Relaxed structures: SnO on MoSi2N4

In the stack, the two sheets are strained by up to about 3% to share a cell.

The stack (Mo12N48O12Si24Sn12), relaxed in r2SCAN+rVV10:
108
Lattice="8.5401 0 0 -3.1224 10.0545 0 0 0 27.0881" pbc="T T F"
N -0.032 1.686 6.992
N 2.815 1.686 6.992
N 5.661 1.686 6.992
N 1.323 4.199 6.992
N 4.169 4.199 6.992
N 7.016 4.199 6.992
N -0.17 6.713 6.992
N 2.677 6.713 6.992
N 5.524 6.713 6.992
N -1.662 9.227 6.992
N 1.185 9.227 6.992
N 4.031 9.227 6.992
Si 1.4 0.838 7.494
Si 4.247 0.838 7.494
Si 7.093 0.838 7.493
Si -0.092 3.351 7.493
Si 2.754 3.351 7.494
Si 5.601 3.351 7.493
Si -1.585 5.865 7.493
Si 1.262 5.865 7.493
Si 4.109 5.865 7.494
Si -0.23 8.378 7.493
Si 2.617 8.378 7.493
Si 5.463 8.379 7.494
N 1.392 0.832 9.228
N 4.239 0.832 9.228
N 7.086 0.832 9.228
N -0.1 3.346 9.228
N 2.747 3.346 9.228
N 5.593 3.346 9.228
N -1.592 5.859 9.228
N 1.255 5.859 9.228
N 4.101 5.859 9.228
N -0.238 8.373 9.228
N 2.609 8.373 9.228
N 5.456 8.373 9.228
Mo 1.341 2.503 10.479
Mo 4.188 2.504 10.48
Mo 7.034 2.504 10.479
Mo -0.151 5.017 10.479
Mo 2.696 5.017 10.479
Mo 5.542 5.017 10.479
Mo -1.644 7.531 10.479
Mo 1.203 7.531 10.479
Mo 4.05 7.531 10.48
Mo -0.289 10.045 10.479
Mo 2.557 10.045 10.478
Mo 5.404 10.044 10.48
N 1.393 0.832 11.733
N 4.24 0.832 11.732
N 7.086 0.833 11.729
N -0.099 3.346 11.73
N 2.747 3.346 11.732
N 5.595 3.346 11.731
N -1.593 5.86 11.729
N 1.256 5.859 11.73
N 4.102 5.86 11.733
N -0.238 8.374 11.729
N 2.609 8.373 11.729
N 5.457 8.373 11.734
Si 1.4 0.839 13.467
Si 4.248 0.837 13.466
Si 7.093 0.839 13.461
Si -0.091 3.352 13.463
Si 2.755 3.352 13.465
Si 5.603 3.352 13.465
Si -1.584 5.866 13.461
Si 1.263 5.865 13.463
Si 4.109 5.865 13.467
Si -0.23 8.378 13.462
Si 2.617 8.379 13.461
Si 5.463 8.379 13.469
N -0.033 1.687 13.962
N 2.817 1.687 13.966
N 5.663 1.687 13.966
N 1.323 4.2 13.968
N 4.171 4.199 13.965
N 7.019 4.202 13.959
N -0.168 6.713 13.954
N 2.677 6.716 13.965
N 5.525 6.712 13.969
N -1.66 9.227 13.97
N 1.185 9.225 13.96
N 4.03 9.229 13.96
Sn 4.58 0.173 17.733
Sn 1.215 1.845 17.732
Sn 6.384 3.521 17.733
Sn 3.019 5.198 17.731
Sn -0.349 6.873 17.736
Sn 4.827 8.549 17.733
O 0.31 0.169 18.895
O 2.896 1.008 18.918
O 5.483 1.846 18.896
O -0.471 2.683 18.917
O 2.115 3.522 18.895
O 4.702 4.359 18.917
O -1.252 5.196 18.895
O 1.334 6.035 18.917
O 3.922 6.873 18.895
O -2.032 7.71 18.92
O 0.554 8.55 18.895
O 3.142 9.387 18.916
Sn 7.167 1.009 20.079
Sn 3.799 2.684 20.079
Sn 0.433 4.358 20.079
Sn 5.605 6.036 20.08
Sn 2.238 7.712 20.078
Sn -1.129 9.386 20.08
